Relaxed structures from a DFT study of an adlayer of atomic Br on Rh(111)

They can include metastable forms and reference structures, such as a clean host or a free molecule. Learned potentials proposed many of the starting structures, and made any amorphous part.

A slab (BrRh64), relaxed in rev-vdW-DF2 with the first 32 atoms held:
65
Lattice="10.7803 0 0 -5.3901 9.336 0 0 0 22.5" pbc="T T F"
Rh 0 1.556 6
Rh 2.695 1.556 6
Rh 5.39 1.556 6
Rh 8.085 1.556 6
Rh -1.347 3.89 6
Rh 1.347 3.89 6
Rh 4.043 3.89 6
Rh 6.738 3.89 6
Rh -2.695 6.224 6
Rh 0 6.224 6
Rh 2.695 6.224 6
Rh 5.39 6.224 6
Rh -4.043 8.558 6
Rh -1.348 8.558 6
Rh 1.348 8.558 6
Rh 4.043 8.558 6
Rh 1.347 0.778 8.2
Rh 4.043 0.778 8.2
Rh 6.738 0.778 8.2
Rh 9.433 0.778 8.2
Rh 0 3.112 8.2
Rh 2.695 3.112 8.2
Rh 5.39 3.112 8.2
Rh 8.085 3.112 8.2
Rh -1.347 5.446 8.2
Rh 1.347 5.446 8.2
Rh 4.043 5.446 8.2
Rh 6.738 5.446 8.2
Rh -2.695 7.78 8.2
Rh 0 7.78 8.2
Rh 2.695 7.78 8.2
Rh 5.39 7.78 8.2
Rh 5.385 -0.001 10.371
Rh 10.776 0.003 10.36
Rh 1.343 2.336 10.36
Rh 4.04 2.337 10.364
Rh 6.73 2.335 10.365
Rh 9.427 2.337 10.36
Rh -0.004 4.685 10.387
Rh 2.689 4.674 10.365
Rh 5.386 4.671 10.364
Rh 8.081 4.674 10.365
Rh -1.349 7.007 10.371
Rh 1.339 7.007 10.37
Rh 4.035 7.004 10.365
Rh 6.734 7.003 10.364
Rh -2.685 9.33 10.385
Rh 2.678 9.331 10.387
Rh -0.007 1.56 12.528
Rh 2.679 1.572 12.53
Rh 5.382 1.595 12.53
Rh 8.087 1.569 12.528
Rh -1.358 3.882 12.528
Rh 1.345 3.881 12.529
Rh 4.035 3.893 12.53
Rh 6.731 3.894 12.53
Rh -2.733 6.212 12.53
Rh 2.719 6.21 12.53
Rh 5.383 6.229 12.53
Rh -4.065 8.564 12.53
Rh 4.05 8.564 12.529
Rh -0.005 6.179 12.564
Rh -1.402 8.589 12.568
Rh 1.384 8.585 12.564
Br -0.017 7.79 14.541

A slab (BrRh64), relaxed in rev-vdW-DF2 with the first 32 atoms held:
65
Lattice="10.7803 0 0 -5.3901 9.336 0 0 0 22.5" pbc="T T F"
Rh 0 1.556 6
Rh 2.695 1.556 6
Rh 5.39 1.556 6
Rh 8.085 1.556 6
Rh -1.347 3.89 6
Rh 1.347 3.89 6
Rh 4.043 3.89 6
Rh 6.738 3.89 6
Rh -2.695 6.224 6
Rh 0 6.224 6
Rh 2.695 6.224 6
Rh 5.39 6.224 6
Rh -4.043 8.558 6
Rh -1.348 8.558 6
Rh 1.348 8.558 6
Rh 4.043 8.558 6
Rh 1.347 0.778 8.2
Rh 4.043 0.778 8.2
Rh 6.738 0.778 8.2
Rh 9.433 0.778 8.2
Rh 0 3.112 8.2
Rh 2.695 3.112 8.2
Rh 5.39 3.112 8.2
Rh 8.085 3.112 8.2
Rh -1.347 5.446 8.2
Rh 1.347 5.446 8.2
Rh 4.043 5.446 8.2
Rh 6.738 5.446 8.2
Rh -2.695 7.78 8.2
Rh 0 7.78 8.2
Rh 2.695 7.78 8.2
Rh 5.39 7.78 8.2
Rh 2.691 0.001 10.364
Rh 8.081 0.003 10.366
Rh 1.338 2.333 10.359
Rh 4.047 2.332 10.356
Rh 6.744 2.331 10.376
Rh 9.42 2.332 10.377
Rh -0.007 4.672 10.361
Rh 2.691 4.676 10.358
Rh 5.386 4.671 10.364
Rh 8.081 4.67 10.363
Rh -1.352 7.004 10.363
Rh 1.343 7.015 10.378
Rh 4.04 7.015 10.375
Rh 6.733 7.004 10.362
Rh 0.005 9.331 10.376
Rh 5.378 9.333 10.374
Rh 0.023 1.575 12.519
Rh 2.688 1.563 12.525
Rh 5.353 1.579 12.523
Rh -1.352 3.906 12.529
Rh 1.343 3.894 12.524
Rh 4.035 3.895 12.525
Rh 6.729 3.908 12.53
Rh -2.701 6.229 12.53
Rh -0.014 6.221 12.529
Rh 2.691 6.196 12.52
Rh 5.393 6.22 12.53
Rh -4.037 8.56 12.53
Rh -1.366 8.56 12.53
Rh 8.076 1.588 12.577
Rh 4.062 8.546 12.583
Rh 1.314 8.55 12.579
Br 8.089 -0.001 14.578

A slab (BrRh64), relaxed in rev-vdW-DF2 with the first 32 atoms held:
65
Lattice="10.7803 0 0 -5.3901 9.336 0 0 0 22.5" pbc="T T F"
Rh 0 1.556 6
Rh 2.695 1.556 6
Rh 5.39 1.556 6
Rh 8.085 1.556 6
Rh -1.347 3.89 6
Rh 1.347 3.89 6
Rh 4.043 3.89 6
Rh 6.738 3.89 6
Rh -2.695 6.224 6
Rh 0 6.224 6
Rh 2.695 6.224 6
Rh 5.39 6.224 6
Rh -4.043 8.558 6
Rh -1.348 8.558 6
Rh 1.348 8.558 6
Rh 4.043 8.558 6
Rh 1.347 0.778 8.2
Rh 4.043 0.778 8.2
Rh 6.738 0.778 8.2
Rh 9.433 0.778 8.2
Rh 0 3.112 8.2
Rh 2.695 3.112 8.2
Rh 5.39 3.112 8.2
Rh 8.085 3.112 8.2
Rh -1.347 5.446 8.2
Rh 1.347 5.446 8.2
Rh 4.043 5.446 8.2
Rh 6.738 5.446 8.2
Rh -2.695 7.78 8.2
Rh 0 7.78 8.2
Rh 2.695 7.78 8.2
Rh 5.39 7.78 8.2
Rh 2.687 0.005 10.362
Rh 5.385 0.01 10.359
Rh 8.08 0.004 10.365
Rh 10.775 0.003 10.364
Rh 1.343 2.337 10.364
Rh 4.037 2.347 10.379
Rh 6.734 2.347 10.376
Rh 9.427 2.337 10.363
Rh -0.006 4.67 10.365
Rh 2.699 4.664 10.377
Rh 5.384 4.671 10.364
Rh 8.073 4.665 10.376
Rh -1.359 7.002 10.359
Rh 1.351 7 10.357
Rh 4.048 7.001 10.377
Rh 6.723 7.001 10.379
Rh 5.385 1.528 12.521
Rh -0.008 1.56 12.53
Rh 2.679 1.553 12.53
Rh 8.087 1.552 12.531
Rh -1.343 3.891 12.531
Rh 1.327 3.891 12.531
Rh -2.674 6.243 12.521
Rh -0.008 6.23 12.525
Rh 2.655 6.247 12.523
Rh -4.048 8.574 12.53
Rh -1.354 8.562 12.523
Rh 1.338 8.562 12.525
Rh 4.031 8.575 12.531
Rh 4.008 3.883 12.577
Rh 6.756 3.879 12.58
Rh 5.379 6.257 12.577
Br 5.391 4.667 14.575

A slab (Br3Rh64), relaxed in rev-vdW-DF2 with the first 32 atoms held:
67
Lattice="10.7803 0 0 -5.3901 9.336 0 0 0 22.5" pbc="T T F"
Rh 0 1.556 6
Rh 2.695 1.556 6
Rh 5.39 1.556 6
Rh 8.085 1.556 6
Rh -1.347 3.89 6
Rh 1.347 3.89 6
Rh 4.043 3.89 6
Rh 6.738 3.89 6
Rh -2.695 6.224 6
Rh 0 6.224 6
Rh 2.695 6.224 6
Rh 5.39 6.224 6
Rh -4.043 8.558 6
Rh -1.348 8.558 6
Rh 1.348 8.558 6
Rh 4.043 8.558 6
Rh 1.347 0.778 8.2
Rh 4.043 0.778 8.2
Rh 6.738 0.778 8.2
Rh 9.433 0.778 8.2
Rh 0 3.112 8.2
Rh 2.695 3.112 8.2
Rh 5.39 3.112 8.2
Rh 8.085 3.112 8.2
Rh -1.347 5.446 8.2
Rh 1.347 5.446 8.2
Rh 4.043 5.446 8.2
Rh 6.738 5.446 8.2
Rh -2.695 7.78 8.2
Rh 0 7.78 8.2
Rh 2.695 7.78 8.2
Rh 5.39 7.78 8.2
Rh 2.695 0 10.422
Rh 5.386 0.001 10.364
Rh 10.778 0.001 10.364
Rh -1.349 2.335 10.353
Rh 1.346 2.336 10.364
Rh 4.036 2.338 10.361
Rh 6.73 2.333 10.356
Rh -2.698 4.676 10.356
Rh 0.013 4.677 10.402
Rh 2.691 4.672 10.368
Rh 5.376 4.676 10.404
Rh -1.351 7.005 10.364
Rh 1.344 7.004 10.364
Rh 4.037 7.003 10.368
Rh 6.731 7.006 10.361
Rh 2.694 9.32 10.402
Rh -0.037 1.577 12.52
Rh 5.416 1.576 12.521
Rh 8.079 1.578 12.523
Rh -1.37 3.884 12.523
Rh 6.751 3.882 12.523
Rh -2.699 6.191 12.521
Rh 2.69 6.227 12.522
Rh 2.691 1.533 12.555
Rh 1.302 3.906 12.562
Rh 4.078 3.902 12.559
Rh -0.013 6.191 12.559
Rh 5.397 6.187 12.559
Rh -4.025 8.573 12.555
Rh -1.378 8.575 12.558
Rh 1.369 8.585 12.559
Rh 4.006 8.59 12.562
Br 2.683 3.119 14.556
Br -0.017 7.79 14.561
Br 5.378 7.787 14.556

A slab (Br3Rh64), relaxed in rev-vdW-DF2 with the first 32 atoms held:
67
Lattice="10.7803 0 0 -5.3901 9.336 0 0 0 22.5" pbc="T T F"
Rh 0 1.556 6
Rh 2.695 1.556 6
Rh 5.39 1.556 6
Rh 8.085 1.556 6
Rh -1.347 3.89 6
Rh 1.347 3.89 6
Rh 4.043 3.89 6
Rh 6.738 3.89 6
Rh -2.695 6.224 6
Rh 0 6.224 6
Rh 2.695 6.224 6
Rh 5.39 6.224 6
Rh -4.043 8.558 6
Rh -1.348 8.558 6
Rh 1.348 8.558 6
Rh 4.043 8.558 6
Rh 1.347 0.778 8.2
Rh 4.043 0.778 8.2
Rh 6.738 0.778 8.2
Rh 9.433 0.778 8.2
Rh 0 3.112 8.2
Rh 2.695 3.112 8.2
Rh 5.39 3.112 8.2
Rh 8.085 3.112 8.2
Rh -1.347 5.446 8.2
Rh 1.347 5.446 8.2
Rh 4.043 5.446 8.2
Rh 6.738 5.446 8.2
Rh -2.695 7.78 8.2
Rh 0 7.78 8.2
Rh 2.695 7.78 8.2
Rh 5.39 7.78 8.2
Rh 2.688 0.004 10.361
Rh 5.385 0.004 10.356
Rh 8.085 0.016 10.379
Rh 10.777 0.003 10.366
Rh -1.34 2.329 10.383
Rh 1.344 2.335 10.365
Rh 4.028 2.341 10.403
Rh 6.736 2.34 10.361
Rh -0.013 4.659 10.379
Rh 2.692 4.67 10.362
Rh 5.398 4.663 10.379
Rh 8.08 4.667 10.361
Rh -1.353 7.005 10.355
Rh 1.36 6.995 10.375
Rh 4.039 7.003 10.362
Rh 6.724 7.011 10.402
Rh 5.373 1.533 12.523
Rh 1.325 3.911 12.521
Rh 6.718 3.902 12.548
Rh -0.013 6.237 12.522
Rh -2.682 6.251 12.522
Rh -1.32 8.542 12.521
Rh 1.332 8.563 12.523
Rh 4.013 8.567 12.521
Rh 8.067 1.513 12.559
Rh -0.019 1.567 12.552
Rh 2.729 1.567 12.559
Rh -1.32 3.927 12.559
Rh 4.034 3.857 12.555
Rh 5.412 6.248 12.554
Rh 2.643 6.255 12.561
Rh -4.037 8.523 12.558
Br 4.018 5.459 14.548
Br 1.344 0.78 14.554
Br 8.067 3.124 14.553

A slab (Br3Rh64), relaxed in rev-vdW-DF2 with the first 32 atoms held:
67
Lattice="10.7803 0 0 -5.3901 9.336 0 0 0 22.5" pbc="T T F"
Rh 0 1.556 6
Rh 2.695 1.556 6
Rh 5.39 1.556 6
Rh 8.085 1.556 6
Rh -1.347 3.89 6
Rh 1.347 3.89 6
Rh 4.043 3.89 6
Rh 6.738 3.89 6
Rh -2.695 6.224 6
Rh 0 6.224 6
Rh 2.695 6.224 6
Rh 5.39 6.224 6
Rh -4.043 8.558 6
Rh -1.348 8.558 6
Rh 1.348 8.558 6
Rh 4.043 8.558 6
Rh 1.347 0.778 8.2
Rh 4.043 0.778 8.2
Rh 6.738 0.778 8.2
Rh 9.433 0.778 8.2
Rh 0 3.112 8.2
Rh 2.695 3.112 8.2
Rh 5.39 3.112 8.2
Rh 8.085 3.112 8.2
Rh -1.347 5.446 8.2
Rh 1.347 5.446 8.2
Rh 4.043 5.446 8.2
Rh 6.738 5.446 8.2
Rh -2.695 7.78 8.2
Rh 0 7.78 8.2
Rh 2.695 7.78 8.2
Rh 5.39 7.78 8.2
Rh 2.692 0.002 10.352
Rh 5.384 0.009 10.369
Rh 8.084 0.011 10.365
Rh 10.775 0 10.354
Rh 1.344 2.34 10.358
Rh 4.05 2.345 10.394
Rh 6.734 2.338 10.36
Rh 9.422 2.345 10.394
Rh -0.01 4.669 10.358
Rh 2.697 4.668 10.359
Rh 5.393 4.666 10.374
Rh 8.074 4.667 10.378
Rh -1.353 7.003 10.36
Rh 1.347 6.992 10.396
Rh 4.041 7.002 10.361
Rh 6.736 6.987 10.401
Rh 0.012 1.541 12.524
Rh 2.674 1.544 12.524
Rh -1.322 3.86 12.546
Rh 1.342 3.858 12.518
Rh 4.01 3.864 12.549
Rh 0.019 6.252 12.549
Rh 1.343 8.55 12.509
Rh -4.048 8.578 12.522
Rh -1.365 8.588 12.52
Rh 4.047 8.585 12.52
Rh 5.365 1.538 12.57
Rh 8.102 1.536 12.574
Rh 6.732 3.887 12.556
Rh -2.728 6.262 12.56
Rh 2.659 6.254 12.553
Rh 5.406 6.26 12.558
Br 6.74 2.297 14.59
Br -1.341 5.474 14.553
Br 4.005 5.473 14.555

A slab (Br3Rh64), relaxed in rev-vdW-DF2 with the first 32 atoms held:
67
Lattice="10.7803 0 0 -5.3901 9.336 0 0 0 22.5" pbc="T T F"
Rh 0 1.556 6
Rh 2.695 1.556 6
Rh 5.39 1.556 6
Rh 8.085 1.556 6
Rh -1.347 3.89 6
Rh 1.347 3.89 6
Rh 4.043 3.89 6
Rh 6.738 3.89 6
Rh -2.695 6.224 6
Rh 0 6.224 6
Rh 2.695 6.224 6
Rh 5.39 6.224 6
Rh -4.043 8.558 6
Rh -1.348 8.558 6
Rh 1.348 8.558 6
Rh 4.043 8.558 6
Rh 1.347 0.778 8.2
Rh 4.043 0.778 8.2
Rh 6.738 0.778 8.2
Rh 9.433 0.778 8.2
Rh 0 3.112 8.2
Rh 2.695 3.112 8.2
Rh 5.39 3.112 8.2
Rh 8.085 3.112 8.2
Rh -1.347 5.446 8.2
Rh 1.347 5.446 8.2
Rh 4.043 5.446 8.2
Rh 6.738 5.446 8.2
Rh -2.695 7.78 8.2
Rh 0 7.78 8.2
Rh 2.695 7.78 8.2
Rh 5.39 7.78 8.2
Rh 2.691 0.003 10.359
Rh 8.081 0.011 10.386
Rh -1.34 2.329 10.381
Rh 1.343 2.333 10.36
Rh 4.028 2.324 10.377
Rh 6.74 2.339 10.36
Rh -0.014 4.664 10.38
Rh 2.692 4.683 10.378
Rh 5.403 4.664 10.377
Rh 8.083 4.666 10.361
Rh -4.045 7.019 10.38
Rh -1.352 7.003 10.357
Rh 1.347 7.004 10.36
Rh 4.036 7.005 10.36
Rh 0.01 9.33 10.38
Rh 5.376 9.334 10.387
Rh 8.068 1.547 12.546
Rh -0.012 1.575 12.549
Rh 5.362 1.556 12.522
Rh 1.349 3.916 12.52
Rh 4.035 3.89 12.521
Rh -2.695 6.249 12.522
Rh -0.028 6.22 12.521
Rh 5.403 6.212 12.521
Rh -1.336 8.543 12.523
Rh 4.054 8.556 12.547
Rh 2.73 1.582 12.557
Rh -1.318 3.923 12.558
Rh 6.687 3.916 12.561
Rh 2.694 6.18 12.557
Rh -4.035 8.516 12.559
Rh 1.297 8.578 12.56
Br 1.351 0.788 14.553
Br 8.064 3.136 14.552
Br 2.674 7.769 14.551

A slab (Br4Rh64), relaxed in rev-vdW-DF2 with the first 32 atoms held:
68
Lattice="10.7803 0 0 -5.3901 9.336 0 0 0 22.5" pbc="T T F"
Rh 0 1.556 6
Rh 2.695 1.556 6
Rh 5.39 1.556 6
Rh 8.085 1.556 6
Rh -1.347 3.89 6
Rh 1.347 3.89 6
Rh 4.043 3.89 6
Rh 6.738 3.89 6
Rh -2.695 6.224 6
Rh 0 6.224 6
Rh 2.695 6.224 6
Rh 5.39 6.224 6
Rh -4.043 8.558 6
Rh -1.348 8.558 6
Rh 1.348 8.558 6
Rh 4.043 8.558 6
Rh 1.347 0.778 8.2
Rh 4.043 0.778 8.2
Rh 6.738 0.778 8.2
Rh 9.433 0.778 8.2
Rh 0 3.112 8.2
Rh 2.695 3.112 8.2
Rh 5.39 3.112 8.2
Rh 8.085 3.112 8.2
Rh -1.347 5.446 8.2
Rh 1.347 5.446 8.2
Rh 4.043 5.446 8.2
Rh 6.738 5.446 8.2
Rh -2.695 7.78 8.2
Rh 0 7.78 8.2
Rh 2.695 7.78 8.2
Rh 5.39 7.78 8.2
Rh -0.002 0.003 10.363
Rh 2.696 -0.001 10.42
Rh 5.388 0.003 10.363
Rh 8.086 -0.001 10.42
Rh 1.344 2.334 10.363
Rh 4.038 2.337 10.358
Rh 6.734 2.334 10.363
Rh 9.428 2.337 10.358
Rh -2.697 4.671 10.363
Rh 0.001 4.667 10.42
Rh 2.693 4.671 10.363
Rh 5.391 4.667 10.42
Rh -1.351 7.002 10.363
Rh 1.343 7.005 10.358
Rh 4.039 7.002 10.363
Rh 6.733 7.005 10.358
Rh -0.004 1.558 12.515
Rh 5.386 1.558 12.515
Rh -2.699 6.226 12.515
Rh 2.691 6.226 12.515
Rh 2.692 1.531 12.555
Rh 8.083 1.531 12.555
Rh -1.328 3.905 12.555
Rh 1.318 3.907 12.557
Rh 4.063 3.905 12.555
Rh 6.708 3.907 12.557
Rh -0.003 6.199 12.555
Rh 5.388 6.199 12.555
Rh -4.023 8.573 12.555
Rh -1.377 8.575 12.557
Rh 1.368 8.573 12.555
Rh 4.013 8.575 12.557
Br 2.684 3.119 14.567
Br 8.074 3.119 14.567
Br -0.011 7.787 14.567
Br 5.379 7.787 14.567

A slab (Br4Rh64), relaxed in rev-vdW-DF2 with the first 32 atoms held:
68
Lattice="10.7803 0 0 -5.3901 9.336 0 0 0 22.5" pbc="T T F"
Rh 0 1.556 6
Rh 2.695 1.556 6
Rh 5.39 1.556 6
Rh 8.085 1.556 6
Rh -1.347 3.89 6
Rh 1.347 3.89 6
Rh 4.043 3.89 6
Rh 6.738 3.89 6
Rh -2.695 6.224 6
Rh 0 6.224 6
Rh 2.695 6.224 6
Rh 5.39 6.224 6
Rh -4.043 8.558 6
Rh -1.348 8.558 6
Rh 1.348 8.558 6
Rh 4.043 8.558 6
Rh 1.347 0.778 8.2
Rh 4.043 0.778 8.2
Rh 6.738 0.778 8.2
Rh 9.433 0.778 8.2
Rh 0 3.112 8.2
Rh 2.695 3.112 8.2
Rh 5.39 3.112 8.2
Rh 8.085 3.112 8.2
Rh -1.347 5.446 8.2
Rh 1.347 5.446 8.2
Rh 4.043 5.446 8.2
Rh 6.738 5.446 8.2
Rh -2.695 7.78 8.2
Rh 0 7.78 8.2
Rh 2.695 7.78 8.2
Rh 5.39 7.78 8.2
Rh -0.001 0.004 10.357
Rh 2.706 0.006 10.398
Rh 5.389 0.001 10.357
Rh 1.338 2.33 10.383
Rh 4.042 2.339 10.357
Rh 6.749 2.341 10.399
Rh 9.431 2.334 10.358
Rh -2.696 4.673 10.358
Rh 0.011 4.675 10.399
Rh 2.694 4.67 10.358
Rh 5.38 4.664 10.383
Rh -1.357 6.997 10.383
Rh 1.347 7.006 10.358
Rh 4.053 7.008 10.398
Rh 6.736 7.003 10.358
Rh 2.686 9.331 10.383
Rh 0.009 1.564 12.543
Rh 5.397 1.564 12.517
Rh -1.341 3.898 12.518
Rh 4.052 3.897 12.543
Rh -2.686 6.232 12.542
Rh 2.703 6.233 12.517
Rh -4.036 8.565 12.517
Rh 1.356 8.565 12.542
Rh 2.697 1.525 12.555
Rh 8.051 1.579 12.557
Rh 1.313 3.911 12.557
Rh 6.74 3.859 12.556
Rh 0.003 6.193 12.556
Rh 5.355 6.247 12.557
Rh 4.045 8.527 12.555
Rh -1.38 8.58 12.555
Br 9.425 0.784 14.561
Br 2.687 3.119 14.561
Br 6.731 5.455 14.561
Br -0.006 7.789 14.562

A slab (Br4Rh64), relaxed in rev-vdW-DF2 with the first 32 atoms held:
68
Lattice="10.7803 0 0 -5.3901 9.336 0 0 0 22.5" pbc="T T F"
Rh 0 1.556 6
Rh 2.695 1.556 6
Rh 5.39 1.556 6
Rh 8.085 1.556 6
Rh -1.347 3.89 6
Rh 1.347 3.89 6
Rh 4.043 3.89 6
Rh 6.738 3.89 6
Rh -2.695 6.224 6
Rh 0 6.224 6
Rh 2.695 6.224 6
Rh 5.39 6.224 6
Rh -4.043 8.558 6
Rh -1.348 8.558 6
Rh 1.348 8.558 6
Rh 4.043 8.558 6
Rh 1.347 0.778 8.2
Rh 4.043 0.778 8.2
Rh 6.738 0.778 8.2
Rh 9.433 0.778 8.2
Rh 0 3.112 8.2
Rh 2.695 3.112 8.2
Rh 5.39 3.112 8.2
Rh 8.085 3.112 8.2
Rh -1.347 5.446 8.2
Rh 1.347 5.446 8.2
Rh 4.043 5.446 8.2
Rh 6.738 5.446 8.2
Rh -2.695 7.78 8.2
Rh 0 7.78 8.2
Rh 2.695 7.78 8.2
Rh 5.39 7.78 8.2
Rh 2.692 0.004 10.355
Rh 5.396 0.002 10.411
Rh 8.082 0.003 10.364
Rh 10.774 0.002 10.414
Rh -1.347 2.331 10.358
Rh 1.35 2.333 10.368
Rh 4.031 2.333 10.373
Rh 6.73 2.334 10.356
Rh -0.001 4.671 10.36
Rh 2.695 4.668 10.42
Rh 5.385 4.672 10.359
Rh 8.085 4.656 10.394
Rh -1.347 7.013 10.362
Rh 1.346 7.003 10.36
Rh 4.036 7.006 10.358
Rh 6.729 7.011 10.367
Rh -0.024 1.538 12.544
Rh 5.406 1.538 12.542
Rh 8.08 1.559 12.514
Rh 6.76 3.916 12.55
Rh -2.699 6.215 12.507
Rh -0.025 6.236 12.516
Rh 5.407 6.236 12.516
Rh 2.69 1.553 12.552
Rh -1.384 3.92 12.553
Rh 1.361 3.913 12.554
Rh 4.016 3.913 12.556
Rh 2.692 6.198 12.555
Rh -4.053 8.54 12.564
Rh -1.344 8.538 12.57
Rh 1.318 8.568 12.557
Rh 4.064 8.566 12.555
Br -0.032 3.137 14.561
Br 5.396 3.139 14.563
Br 2.687 7.784 14.567
Br -2.692 9.31 14.597

A slab (Br4Rh64), relaxed in rev-vdW-DF2 with the first 32 atoms held:
68
Lattice="10.7803 0 0 -5.3901 9.336 0 0 0 22.5" pbc="T T F"
Rh 0 1.556 6
Rh 2.695 1.556 6
Rh 5.39 1.556 6
Rh 8.085 1.556 6
Rh -1.347 3.89 6
Rh 1.347 3.89 6
Rh 4.043 3.89 6
Rh 6.738 3.89 6
Rh -2.695 6.224 6
Rh 0 6.224 6
Rh 2.695 6.224 6
Rh 5.39 6.224 6
Rh -4.043 8.558 6
Rh -1.348 8.558 6
Rh 1.348 8.558 6
Rh 4.043 8.558 6
Rh 1.347 0.778 8.2
Rh 4.043 0.778 8.2
Rh 6.738 0.778 8.2
Rh 9.433 0.778 8.2
Rh 0 3.112 8.2
Rh 2.695 3.112 8.2
Rh 5.39 3.112 8.2
Rh 8.085 3.112 8.2
Rh -1.347 5.446 8.2
Rh 1.347 5.446 8.2
Rh 4.043 5.446 8.2
Rh 6.738 5.446 8.2
Rh -2.695 7.78 8.2
Rh 0 7.78 8.2
Rh 2.695 7.78 8.2
Rh 5.39 7.78 8.2
Rh 5.386 0.002 10.358
Rh 8.089 0.012 10.39
Rh 10.775 0.002 10.357
Rh -1.342 2.334 10.371
Rh 1.35 2.324 10.39
Rh 4.035 2.344 10.379
Rh 6.729 2.329 10.379
Rh -0.015 4.658 10.376
Rh 2.692 4.672 10.356
Rh 5.398 4.666 10.375
Rh 8.081 4.67 10.358
Rh -1.35 7.018 10.377
Rh 1.36 6.997 10.375
Rh 4.038 7.01 10.374
Rh 6.724 7.006 10.39
Rh -2.702 9.332 10.372
Rh 8.064 1.531 12.545
Rh 2.675 1.589 12.542
Rh 5.402 1.555 12.537
Rh 1.319 3.9 12.521
Rh 4.025 3.882 12.537
Rh 6.726 3.908 12.54
Rh -2.683 6.243 12.52
Rh -0.006 6.224 12.521
Rh 5.421 6.226 12.542
Rh 1.349 8.541 12.522
Rh 0.013 1.567 12.561
Rh -1.317 3.925 12.556
Rh 2.64 6.244 12.559
Rh -4.045 8.54 12.563
Rh -1.338 8.512 12.557
Rh 4.019 8.572 12.558
Br 4.053 0.779 14.556
Br 8.068 3.14 14.557
Br 4.015 5.438 14.554
Br -5.387 9.331 14.599

A slab (Br5Rh64), relaxed in rev-vdW-DF2 with the first 32 atoms held:
69
Lattice="10.7803 0 0 -5.3901 9.336 0 0 0 22.5" pbc="T T F"
Rh 0 1.556 6
Rh 2.695 1.556 6
Rh 5.39 1.556 6
Rh 8.085 1.556 6
Rh -1.347 3.89 6
Rh 1.347 3.89 6
Rh 4.043 3.89 6
Rh 6.738 3.89 6
Rh -2.695 6.224 6
Rh 0 6.224 6
Rh 2.695 6.224 6
Rh 5.39 6.224 6
Rh -4.043 8.558 6
Rh -1.348 8.558 6
Rh 1.348 8.558 6
Rh 4.043 8.558 6
Rh 1.347 0.778 8.2
Rh 4.043 0.778 8.2
Rh 6.738 0.778 8.2
Rh 9.433 0.778 8.2
Rh 0 3.112 8.2
Rh 2.695 3.112 8.2
Rh 5.39 3.112 8.2
Rh 8.085 3.112 8.2
Rh -1.347 5.446 8.2
Rh 1.347 5.446 8.2
Rh 4.043 5.446 8.2
Rh 6.738 5.446 8.2
Rh -2.695 7.78 8.2
Rh 0 7.78 8.2
Rh 2.695 7.78 8.2
Rh 5.39 7.78 8.2
Rh 2.701 0.011 10.389
Rh 5.393 -0.001 10.354
Rh 10.769 0.006 10.384
Rh 1.338 2.334 10.37
Rh 4.037 2.34 10.354
Rh 6.741 2.344 10.388
Rh 9.428 2.336 10.352
Rh -2.687 4.668 10.366
Rh 0.005 4.674 10.41
Rh 2.688 4.68 10.379
Rh 5.384 4.663 10.378
Rh -1.36 6.998 10.378
Rh 1.346 7.004 10.366
Rh 4.05 7 10.371
Rh 6.734 7.002 10.355
Rh 2.682 9.334 10.397
Rh 2.694 1.527 12.55
Rh 5.396 1.562 12.512
Rh 1.334 3.921 12.545
Rh 4.059 3.886 12.536
Rh 6.725 3.861 12.542
Rh -2.686 6.235 12.535
Rh 5.388 6.238 12.535
Rh -4.039 8.578 12.51
Rh -1.395 8.583 12.543
Rh 1.332 8.595 12.54
Rh -0.006 1.536 12.559
Rh 8.065 1.559 12.559
Rh -1.333 3.887 12.555
Rh -0.013 6.206 12.556
Rh 2.706 6.231 12.559
Rh 4.062 8.549 12.556
Br 9.43 2.299 14.596
Br 2.709 3.111 14.562
Br 6.835 5.397 14.576
Br -0.127 7.803 14.564
Br 3.493 7.356 14.701

A slab (Br5Rh64), relaxed in rev-vdW-DF2 with the first 32 atoms held:
69
Lattice="10.7803 0 0 -5.3901 9.336 0 0 0 22.5" pbc="T T F"
Rh 0 1.556 6
Rh 2.695 1.556 6
Rh 5.39 1.556 6
Rh 8.085 1.556 6
Rh -1.347 3.89 6
Rh 1.347 3.89 6
Rh 4.043 3.89 6
Rh 6.738 3.89 6
Rh -2.695 6.224 6
Rh 0 6.224 6
Rh 2.695 6.224 6
Rh 5.39 6.224 6
Rh -4.043 8.558 6
Rh -1.348 8.558 6
Rh 1.348 8.558 6
Rh 4.043 8.558 6
Rh 1.347 0.778 8.2
Rh 4.043 0.778 8.2
Rh 6.738 0.778 8.2
Rh 9.433 0.778 8.2
Rh 0 3.112 8.2
Rh 2.695 3.112 8.2
Rh 5.39 3.112 8.2
Rh 8.085 3.112 8.2
Rh -1.347 5.446 8.2
Rh 1.347 5.446 8.2
Rh 4.043 5.446 8.2
Rh 6.738 5.446 8.2
Rh -2.695 7.78 8.2
Rh 0 7.78 8.2
Rh 2.695 7.78 8.2
Rh 5.39 7.78 8.2
Rh 0.005 0.01 10.39
Rh 2.697 -0.001 10.355
Rh 8.074 0.006 10.385
Rh 1.342 2.34 10.355
Rh 4.045 2.344 10.388
Rh 6.732 2.336 10.352
Rh 9.423 2.334 10.371
Rh -2.691 4.675 10.411
Rh -0.008 4.68 10.38
Rh 2.688 4.663 10.379
Rh 5.397 4.668 10.367
Rh -1.35 7.004 10.366
Rh 1.354 7 10.372
Rh 4.039 7.002 10.356
Rh 6.725 6.998 10.379
Rh -0.013 9.334 10.397
Rh 2.701 1.562 12.514
Rh -1.361 3.921 12.546
Rh 1.363 3.885 12.536
Rh 4.03 3.861 12.542
Rh 2.692 6.238 12.536
Rh 5.399 6.235 12.536
Rh -4.09 8.582 12.545
Rh -1.363 8.594 12.539
Rh 4.047 8.579 12.512
Rh -0.001 1.527 12.55
Rh 8.078 1.536 12.56
Rh 5.369 1.558 12.56
Rh 6.752 3.887 12.555
Rh -2.708 6.206 12.557
Rh 0.01 6.231 12.56
Rh 1.365 8.549 12.555
Br 6.734 2.3 14.598
Br 0.013 3.111 14.561
Br 4.138 5.398 14.576
Br -2.827 7.801 14.565
Br 0.798 7.358 14.701
